Relaxed surfaces of MgLi2Ga4Te8 (P1)

Miller indices refer to the conventional cell with roughly a = 12.6 Å, b = 6.3 Å, c = 7.4 Å, alpha = 64.8°, beta = 115.2°, gamma = 90.0°. A slab's termination, or an adsorbate's site, needn't be the most stable one. Unless it was free, the lattice is the bulk crystal's, which may come from another functional.

A (100) slab (4 Ga, 2 Li, 1 Mg and 8 Te atoms), relaxed in r2SCAN with the first 5 atoms held:
15
Lattice="6.295 0 0 -3.1454 6.7047 0 0 0 24.6339" pbc="T T F"
Te -1.539 4.357 10.787
Ga -0.033 2.291 11.298
Te 4.865 0.119 11.873
Te 1.556 2.983 13.317
Mg 3.134 0.757 13.979
Te 1.067 5.688 7.571
Li -0.215 0.792 7.664
Li 2.824 4.077 8.862
Te 1.631 1.665 9.35
Ga 0.042 6.252 9.859
Te -1.577 5.212 14.625
Ga 0.074 3.247 15.457
Ga 2.803 5.725 16.216
Te 4.752 1.313 16.314
Te 1.571 3.904 17.488
